Relaxed surfaces of YNd3Al4O12 (R-3c)

Miller indices refer to the conventional cell with roughly a = 10.6 Å, c = 12.8 Å. A slab's termination, or an adsorbate's site, needn't be the most stable one. Unless it was free, the lattice is the bulk crystal's, which may come from another functional.

A (01-12) slab (16 Al, 12 Nd, 48 O and 4 Y atoms), relaxed in r2SCAN with the first 32 atoms held:
80
Lattice="7.4874 0 0 0 10.6377 0 0 0 25.7823" pbc="T T F"
Al 3.535 0 11.568
Al 7.279 0 11.568
O 1.662 0.279 11.559
Nd 1.666 2.661 11.566
Nd 5.41 2.658 11.566
O 5.405 5.04 11.559
Al 3.535 5.319 11.568
Al 7.279 5.319 11.568
O 1.665 5.598 11.577
Nd 1.661 7.98 11.57
Nd 5.405 7.977 11.57
O 5.409 10.359 11.577
O 3.724 6.794 12.742
O 7.468 9.163 12.742
O 3.722 1.466 12.753
O 7.466 3.853 12.753
O 7.07 6.506 13.029
O 3.326 9.451 13.029
O 7.022 1.161 13.053
O 3.278 4.158 13.053
Nd 1.629 0.003 14.203
Y 5.373 0 14.203
O 1.629 2.369 14.203
Al 3.501 2.659 14.203
Al 7.244 2.659 14.203
O 5.373 2.95 14.203
Y 1.629 5.319 14.203
Nd 5.373 5.315 14.203
O 1.629 7.641 14.203
Al 3.501 7.978 14.203
Al 7.244 7.978 14.203
O 5.373 8.316 14.203
O 7.336 0.937 7.96
O 3.593 4.382 7.96
O 7.151 6.218 7.969
O 3.408 9.739 7.969
Y 1.714 0.089 8.943
O 1.728 2.5 8.89
O 5.471 2.819 8.89
Y 5.457 5.23 8.943
Nd 1.72 5.356 8.874
O 1.692 7.764 8.865
O 5.435 8.192 8.865
Nd 5.464 10.6 8.874
Al 7.316 2.436 8.981
Al 3.572 2.883 8.981
Al 7.266 7.738 8.965
Al 3.523 8.218 8.965
O 3.694 1.202 9.979
O 7.437 4.117 9.979
O 3.744 6.506 9.952
O 0 9.451 9.952
O 7.157 1.499 10.511
O 3.414 3.82 10.511
O 7.133 6.814 10.501
O 3.389 9.142 10.501
O 3.69 1.136 15.238
O 7.434 4.182 15.238
O 3.612 6.467 15.249
O 7.356 9.49 15.249
O 7.076 1.474 15.796
O 3.332 3.844 15.796
O 7.072 6.793 15.799
O 3.328 9.164 15.799
O 1.588 0.154 16.846
Al 3.489 0.214 16.769
Al 7.233 5.104 16.769
O 5.332 5.165 16.846
O 1.588 5.469 16.849
Al 3.48 5.534 16.773
Al 7.224 10.422 16.773
O 5.332 10.487 16.849
Nd 1.566 2.623 16.888
Nd 5.309 2.696 16.888
Nd 1.573 7.928 16.889
Nd 5.317 8.028 16.889
O 3.51 1.673 17.845
O 7.254 3.646 17.845
O 3.517 6.991 17.851
O 7.261 8.965 17.851

A (11-20) slab (16 Al, 12 Nd, 48 O and 4 Y atoms), relaxed in r2SCAN with the first 32 atoms held:
80
Lattice="7.4874 0 0 -0.1388 10.5386 0 0 0 25.8788" pbc="T T F"
O 1.874 0.009 11.334
O 1.801 5.26 11.334
Al 0 0 11.613
Al 3.744 0 11.613
Y 1.837 2.635 11.613
Nd 5.581 2.635 11.616
Al -0.069 5.269 11.613
Al 3.674 5.269 11.613
Nd 1.768 7.904 11.609
Y 5.511 7.904 11.613
O 5.548 5.278 11.892
O 5.475 10.53 11.892
O 3.487 1.484 12.774
O 0.188 3.785 12.774
O 3.465 6.731 12.8
O 0.07 9.077 12.8
O 0.187 1.185 13.079
O 3.487 4.084 13.079
O 0.119 6.443 13.088
O 3.416 9.365 13.088
O 5.511 7.904 13.935
O 5.581 2.635 13.982
Al -0.035 2.635 14.272
Al 3.709 2.635 14.272
Nd 1.8 5.271 14.27
Nd 5.544 5.271 14.274
Al -0.104 7.904 14.272
Al 3.64 7.904 14.272
Nd 1.735 10.537 14.27
Nd 5.479 10.537 14.274
O 1.837 2.635 14.562
O 1.768 7.904 14.61
O 0.044 0.995 7.937
O 3.63 4.274 7.937
O -0.016 6.249 7.95
O 3.551 9.559 7.95
O 5.511 7.904 8.705
O 5.581 2.635 8.756
Nd 5.549 5.272 8.798
Nd 5.474 10.536 8.798
Nd 1.862 0.01 8.934
Nd 1.812 5.259 8.934
Al 7.419 2.435 9.038
Al 3.743 2.835 9.038
Al 7.334 7.699 9.033
Al 3.689 8.109 9.033
O 1.837 2.635 9.128
O 1.768 7.904 9.106
O 3.872 1.16 10.002
O 7.289 4.109 10.002
O 3.812 6.442 10.012
O 7.211 9.366 10.012
O 7.363 1.512 10.572
O 3.799 3.757 10.572
O 7.196 6.794 10.583
O 3.827 9.014 10.583
O 3.887 1.146 15.332
O 7.275 4.123 15.332
O 3.806 6.415 15.338
O 7.217 9.393 15.338
O 7.288 1.458 15.881
O 3.873 3.811 15.881
O 7.249 6.718 15.874
O 3.773 9.089 15.874
O 1.89 0.019 16.828
O 1.785 5.25 16.828
Al 3.812 0.221 16.877
Al 7.349 5.049 16.877
Al 3.693 5.492 16.879
Y 1.768 7.904 16.906
Al 7.33 10.316 16.879
Nd 1.837 2.635 16.96
Y 5.581 2.635 17.024
Nd 5.511 7.904 17.102
O 5.523 5.295 17.199
O 5.499 10.513 17.199
O 3.756 1.726 17.903
O 7.406 3.544 17.903
O 3.507 6.993 17.901
O 0.029 8.815 17.901

A (10-14) slab (32 Al, 24 Nd, 96 O and 8 Y atoms), relaxed in r2SCAN with the first 48 atoms held:
160
Lattice="10.6377 0 0 0 13.0085 0 0 0 27.4976" pbc="T T F"
O 1.161 5.231 12.142
O 9.477 11.735 12.142
O 6.506 5.278 12.167
O 4.132 11.782 12.167
O 3.853 5.734 12.326
O 9.163 5.744 12.321
O 1.475 12.248 12.321
O 6.785 12.238 12.326
Nd 2.658 1.174 12.995
O 5.04 1.171 13.003
Nd 7.977 1.18 12.997
O 10.359 1.183 12.99
Al 2.659 4.429 12.996
Al 7.978 4.429 12.996
O 0.279 7.688 12.99
Nd 2.661 7.684 12.997
O 5.598 7.675 13.003
Nd 7.98 7.679 12.995
Al 2.659 10.934 12.996
Al 7.978 10.934 12.996
O 1.466 3.125 13.667
O 6.794 3.115 13.672
O 3.844 9.619 13.672
O 9.172 9.629 13.667
O 9.451 3.581 13.826
O 1.187 10.085 13.826
O 4.158 3.628 13.851
O 6.48 10.132 13.851
Al 0 2.275 14.513
Al 5.319 2.275 14.513
Nd 0.003 5.527 14.513
O 2.369 5.527 14.513
Y 5.319 5.527 14.513
O 7.641 5.527 14.513
Al 0 8.779 14.513
Al 5.319 8.779 14.513
O 2.997 12.031 14.513
Y 5.319 12.031 14.513
O 8.269 12.031 14.513
Nd 10.634 12.031 14.513
O 6.48 0.921 15.175
O 1.187 0.968 15.2
O 4.158 7.426 15.175
O 9.451 7.472 15.2
O 3.844 1.435 15.354
O 9.172 1.424 15.359
O 1.466 7.929 15.359
O 6.794 7.939 15.354
O 0.392 5.521 7.477
O 5.677 5.631 7.542
O 10.246 12.025 7.477
O 4.961 12.135 7.542
Nd 0.065 0.957 8.42
Nd 10.572 7.462 8.42
O 2.32 0.886 8.581
Y 5.402 0.921 8.562
O 7.578 0.898 8.57
Al 0.036 4.316 8.622
Al 5.362 4.333 8.603
O 3.06 7.402 8.57
Y 5.235 7.426 8.562
O 8.318 7.39 8.581
Al 5.275 10.838 8.603
Al 10.602 10.82 8.622
O 4.197 3.038 8.911
O 9.463 3.074 8.899
O 6.441 9.542 8.911
O 1.175 9.579 8.899
O 1.444 3.527 9.322
O 6.778 3.551 9.308
O 9.194 10.031 9.322
O 3.86 10.055 9.308
Al 2.685 2.216 9.815
Al 8.008 2.221 9.805
Al 2.629 8.725 9.805
Al 7.953 8.72 9.815
Nd 2.611 5.521 9.993
O 4.98 5.461 10.003
Nd 7.938 5.517 9.995
O 10.301 5.465 9.988
O 0.336 11.969 9.988
Nd 2.699 12.021 9.995
O 5.658 11.965 10.003
Nd 8.027 12.025 9.993
O 9.273 0.946 10.581
O 3.964 0.957 10.596
O 1.365 7.451 10.581
O 6.673 7.461 10.596
O 1.23 1.422 10.895
O 6.577 1.379 10.878
O 4.06 7.884 10.878
O 9.408 7.927 10.895
O 2.99 3.329 11.441
O 8.375 3.327 11.435
O 2.263 9.831 11.435
O 7.648 9.833 11.441
Al 0.035 0.084 11.491
Al 5.353 0.082 11.516
Y 0.028 3.251 11.529
Nd 5.331 3.28 11.497
Al 5.285 6.586 11.516
Al 10.603 6.589 11.491
Nd 5.307 9.784 11.497
Y 10.61 9.755 11.529
Al 2.637 0.117 16.012
Al 7.938 0.101 16.008
Nd 2.688 3.445 16.018
Nd 8.001 3.437 16.028
Al 2.7 6.606 16.008
Al 8.001 6.621 16.012
Nd 2.637 9.941 16.028
Nd 7.95 9.949 16.018
O 0.321 3.349 16.08
O 5.651 3.379 16.059
O 4.987 9.884 16.059
O 10.317 9.853 16.08
O 3.955 5.335 16.606
O 9.237 5.328 16.648
O 1.401 11.832 16.648
O 6.682 11.839 16.606
O 1.281 5.755 16.872
O 6.626 5.766 16.919
O 4.011 12.271 16.919
O 9.357 12.259 16.872
Y 10.607 1.129 17.388
Y 0.03 7.634 17.388
Nd 5.297 1.172 17.511
O 7.676 1.21 17.54
O 2.255 1.254 17.532
O 2.961 7.714 17.54
Nd 5.341 7.676 17.511
O 8.383 7.758 17.532
Al 0.057 4.478 17.699
Al 5.359 4.487 17.687
Al 5.279 10.992 17.687
Al 10.581 10.982 17.699
O 9.515 3.081 18.219
O 4.122 3.156 18.2
O 1.123 9.585 18.219
O 6.516 9.66 18.2
O 6.873 3.635 18.53
O 3.764 10.139 18.53
O 1.53 3.688 18.598
O 9.108 10.192 18.598
Al 2.682 2.399 18.898
Al 8.051 2.378 18.911
O 5.006 5.801 18.948
O 10.364 5.896 18.893
Al 2.587 8.882 18.911
Al 7.956 8.904 18.898
O 5.632 12.305 18.948
O 0.273 12.4 18.893
Nd 2.735 5.79 19.127
Nd 8.084 5.787 19.078
Nd 2.553 12.291 19.078
Nd 7.903 12.294 19.127
O 3.015 1.195 20.049
O 7.623 7.699 20.049
O 8.193 1.216 20.135
O 2.445 7.72 20.135

A (10-10) slab (32 Al, 24 Nd, 96 O and 8 Y atoms), relaxed in r2SCAN with the first 72 atoms held:
160
Lattice="10.6377 0 0 0 12.8477 0 0 0 27.3202" pbc="T T F"
Al 0 2.141 11.355
Al 5.319 2.141 11.355
Y 0 5.353 11.355
O 2.95 5.353 11.355
Nd 5.315 5.353 11.355
O 8.316 5.353 11.355
Al 0 8.565 11.355
Al 5.319 8.565 11.355
Y 0 11.777 11.355
O 2.322 11.777 11.355
Nd 5.322 11.777 11.355
O 7.688 11.777 11.355
O 1.466 3.22 11.88
O 6.794 3.212 11.872
O 3.844 9.636 11.872
O 9.172 9.644 11.88
O 4.158 3.212 12.415
O 9.451 3.22 12.363
O 1.187 9.644 12.363
O 6.48 9.636 12.415
O 0.279 1.062 12.887
Nd 2.661 1.071 12.888
O 5.598 1.079 12.894
Nd 7.98 1.071 12.894
Al 2.659 4.283 12.891
Al 7.978 4.283 12.891
Nd 2.658 7.494 12.894
O 5.04 7.503 12.894
Nd 7.977 7.494 12.888
O 10.359 7.486 12.887
Al 2.659 10.706 12.891
Al 7.978 10.706 12.891
O 6.506 5.345 13.419
O 1.161 5.353 13.366
O 4.132 11.769 13.419
O 9.477 11.777 13.366
O 3.853 5.345 13.902
O 9.163 5.353 13.91
O 1.475 11.777 13.91
O 6.785 11.769 13.902
Al 0 0 14.426
Al 5.319 0 14.426
Nd 0.003 3.212 14.426
O 2.369 3.212 14.426
Y 5.319 3.212 14.426
O 7.641 3.212 14.426
Al 0 6.424 14.426
Al 5.319 6.424 14.426
O 2.997 9.636 14.426
Y 5.319 9.636 14.426
O 8.269 9.636 14.426
Nd 10.634 9.636 14.426
O 9.163 1.071 14.942
O 1.475 7.494 14.942
O 3.853 1.079 14.95
O 6.785 7.503 14.95
O 6.506 1.079 15.434
O 4.132 7.503 15.434
O 1.161 1.071 15.486
O 9.477 7.494 15.486
Al 2.659 2.141 15.961
Al 7.978 2.141 15.961
O 5.598 5.345 15.958
O 0.279 5.361 15.965
Nd 2.661 5.353 15.964
Nd 7.98 5.353 15.958
Al 2.659 8.565 15.961
Al 7.978 8.565 15.961
Nd 2.658 11.777 15.958
O 5.04 11.769 15.958
Nd 7.977 11.777 15.964
O 10.359 11.785 15.965
O 5.856 3.019 7.504
O 0.678 3.142 7.501
O 4.782 9.443 7.504
O 9.96 9.566 7.501
Nd 0.005 1.147 8.239
Nd 10.633 7.571 8.239
Y 5.262 1.181 8.387
O 3.093 1.292 8.415
O 8.397 1.31 8.418
Y 5.376 7.605 8.387
O 2.241 7.734 8.418
O 7.545 7.716 8.415
Al 5.3 4.31 8.479
Al 10.632 4.336 8.508
Al 5.337 10.734 8.479
Al 0.006 10.76 8.508
O 9.275 5.429 8.614
O 3.99 5.466 8.643
O 1.363 11.853 8.614
O 6.648 11.89 8.643
O 6.61 5.245 9.218
O 4.028 11.669 9.218
O 1.256 5.285 9.287
O 9.382 11.709 9.287
Al 2.654 0.011 9.696
Al 7.983 0.03 9.708
Nd 2.563 3.177 9.73
Al 7.983 6.435 9.696
Al 2.655 6.454 9.708
Nd 8.074 9.601 9.73
Nd 7.914 3.171 9.753
Nd 2.724 9.594 9.753
O 4.931 3.251 9.897
O 10.28 3.276 9.905
O 0.358 9.7 9.905
O 5.707 9.675 9.897
O 1.195 1.113 10.284
O 6.511 1.128 10.287
O 9.443 7.536 10.284
O 4.126 7.551 10.287
O 3.909 0.986 10.846
O 6.728 7.41 10.846
O 9.239 0.978 10.866
O 1.398 7.402 10.866
O 4.136 3.262 16.39
O 6.502 9.686 16.39
O 9.402 3.278 16.468
O 1.235 9.702 16.468
O 6.806 3.144 17.029
O 1.481 3.181 16.995
O 3.832 9.568 17.029
O 9.156 9.605 16.995
O 8.41 1.024 17.438
Y 0.034 1.167 17.45
O 2.228 7.448 17.438
Y 10.604 7.59 17.45
O 2.976 1.075 17.473
O 7.662 7.498 17.473
Nd 5.361 1.119 17.559
Al 0.041 4.276 17.624
Al 5.329 4.259 17.592
Nd 5.277 7.543 17.559
Al 5.309 10.683 17.592
Al 10.596 10.7 17.624
O 3.952 5.455 18.064
O 9.339 5.508 18.101
O 1.299 11.932 18.101
O 6.686 11.879 18.064
O 6.668 5.262 18.604
O 3.97 11.686 18.604
O 1.329 5.227 18.698
O 9.309 11.651 18.698
Al 2.641 6.365 18.828
Al 7.997 12.789 18.828
O 10.32 2.887 18.85
O 4.927 2.991 18.883
Al 7.995 6.379 18.853
O 0.318 9.311 18.85
O 5.711 9.415 18.883
Al 2.643 12.803 18.853
Nd 8.029 3.101 19.047
Nd 2.609 9.525 19.047
Nd 2.658 3.076 19.112
Nd 7.98 9.5 19.112
O 7.386 1.152 19.86
O 3.251 7.576 19.86
O 2.26 1.113 20.031
O 8.378 7.537 20.031
